Relaxed structures: MgH4O2BrCl

In MgH4O2BrCl, every Mg atom was replaced by Ca, Zn or Cd. Each began in the structure of MgH4O2BrCl, and the atoms and the lattice relaxed within its symmetry.

MgH4O2BrCl (Cm), relaxed in PBEsol (our DFT code):
{"group": "Cm", "cell": {"a": 9.006, "b": 8.391, "c": 3.776, "beta": 113.15}, "sites": [["Br", "2a", 0.2212, 0, 0.7025], ["Cl", "2a", 0.2815, 0.5, 0.297], ["H", "4b", 0.0979, 0.3062, 0.1071], ["H", "4b", 0.4068, 0.1866, 0.8985], ["Mg", "2a", 0.4878, 0.5, 0.9874], ["O", "4b", 0, 0.2394, 0.001]]}

MgH4O2BrCl (Cm), relaxed in SOGGA11-X (VASP):
{"group": "Cm", "cell": {"a": 9.173, "b": 8.437, "c": 3.771, "beta": 113.14}, "sites": [["Br", "2a", 0.2187, 0, 0.7048], ["Cl", "2a", 0.2849, 0.5, 0.2966], ["H", "4b", 0.095, 0.3018, 0.1022], ["H", "4b", 0.41, 0.1896, 0.9033], ["Mg", "2a", 0.4872, 0.5, 0.9871], ["O", "4b", 0.4996, 0.2618, 0.0003]]}

CaH4O2BrCl (Cm), relaxed in SOGGA11-X (VASP):
{"group": "Cm", "cell": {"a": 9.589, "b": 9.002, "c": 4.145, "beta": 114.66}, "sites": [["Br", "2a", 0.2802, 0.5, 0.2898], ["Ca", "2a", 0.0147, 0, 0.0155], ["Cl", "2a", 0.2239, 0, 0.7169], ["H", "4b", 0.0848, 0.3246, 0.0882], ["H", "4b", 0.4072, 0.1822, 0.9027], ["O", "4b", 0.4986, 0.2435, 0.998]]}

CaH4O2BrCl (Cm), relaxed in AM05 (SIESTA):
{"group": "Cm", "cell": {"a": 9.344, "b": 8.926, "c": 4.206, "beta": 114.23}, "sites": [["Br", "2a", 0.2252, 0, 0.7017], ["Ca", "2a", 0.4859, 0.5, 0.9852], ["Cl", "2a", 0.2722, 0.5, 0.2914], ["H", "4b", 0.0958, 0.3234, 0.1067], ["H", "4b", 0.4105, 0.1729, 0.9012], ["O", "4b", 0.002, 0.2564, 0.003]]}

ZnH4O2BrCl (Cm), relaxed in PBEsol (our DFT code):
{"group": "Cm", "cell": {"a": 7.59, "b": 8.571, "c": 3.667, "beta": 101.16}, "sites": [["Br", "2a", 0.2568, 0.5, 0.4294], ["Cl", "2a", 0.2324, 0, 0.5842], ["H", "4b", 0.0898, 0.3061, 0.1489], ["H", "4b", 0.4147, 0.2009, 0.8271], ["O", "4b", 0.4947, 0.2638, 0.0148], ["Zn", "2a", 0.0125, 0, 0.0047]]}

ZnH4O2BrCl (Cm), relaxed in HSE06 (our DFT code):
{"group": "Cm", "cell": {"a": 8.03, "b": 8.802, "c": 3.717, "beta": 103.67}, "sites": [["Br", "2a", 0.2334, 0, 0.589], ["Cl", "2a", 0.2789, 0.5, 0.4014], ["H", "4b", 0.0847, 0.2949, 0.1616], ["H", "4b", 0.4124, 0.1982, 0.8573], ["O", "4b", 0.0021, 0.2345, 0.9887], ["Zn", "2a", 0.4895, 0.5, 0.9943]]}

CdH4O2BrCl (Cm), held on the lattice of MgH4O2BrCl, relaxed in PBEsol (our DFT code):
{"group": "Cm", "cell": {"a": 9.023, "b": 8.396, "c": 3.778, "beta": 113.53}, "sites": [["Br", "2a", 0.2275, 0, 0.6537], ["Cd", "2a", 0.4889, 0.5, 0.9021], ["Cl", "2a", 0.2703, 0.5, 0.2161], ["H", "4b", 0.0982, 0.3184, 0.1114], ["H", "4b", 0.4077, 0.1764, 0.9233], ["O", "4b", 0.0008, 0.2556, 0.0794]]}

CdH4O2BrCl (Cm), held on the lattice of MgH4O2BrCl, relaxed in HSE06 (our DFT code):
{"group": "Cm", "cell": {"a": 9.115, "b": 8.563, "c": 3.801, "beta": 113.01}, "sites": [["Br", "2a", 0.2238, 0, 0.6605], ["Cd", "2a", 0.4887, 0.5, 0.9215], ["Cl", "2a", 0.2743, 0.5, 0.2362], ["H", "4b", 0.0956, 0.3176, 0.105], ["H", "4b", 0.4105, 0.1764, 0.9221], ["O", "4b", 0.0005, 0.2568, 0.0638]]}

CdH4O2BrCl (Cm), held on the lattice of MgH4O2BrCl, relaxed in SOGGA11-X (VASP):
{"group": "Cm", "cell": {"a": 9.115, "b": 8.452, "c": 3.775, "beta": 112.75}, "sites": [["Br", "2a", 0.2282, 0, 0.6411], ["Cd", "2a", 0.4886, 0.5, 0.8846], ["Cl", "2a", 0.2704, 0.5, 0.2103], ["H", "4b", 0.0955, 0.3164, 0.1201], ["H", "4b", 0.4109, 0.1767, 0.9361], ["O", "4b", 0.0001, 0.2549, 0.0758]]}

CdH4O2BrCl (Cm), held on the lattice of MgH4O2BrCl, relaxed in AM05 (SIESTA):
{"group": "Cm", "cell": {"a": 9.034, "b": 8.449, "c": 3.84, "beta": 113.95}, "sites": [["Br", "2a", 0.229, 0, 0.6617], ["Cd", "2a", 0.4897, 0.5, 0.9115], ["Cl", "2a", 0.2695, 0.5, 0.2219], ["H", "4b", 0.0995, 0.32, 0.1107], ["H", "4b", 0.4057, 0.1758, 0.9172], ["O", "4b", 0.0007, 0.2557, 0.0745]]}
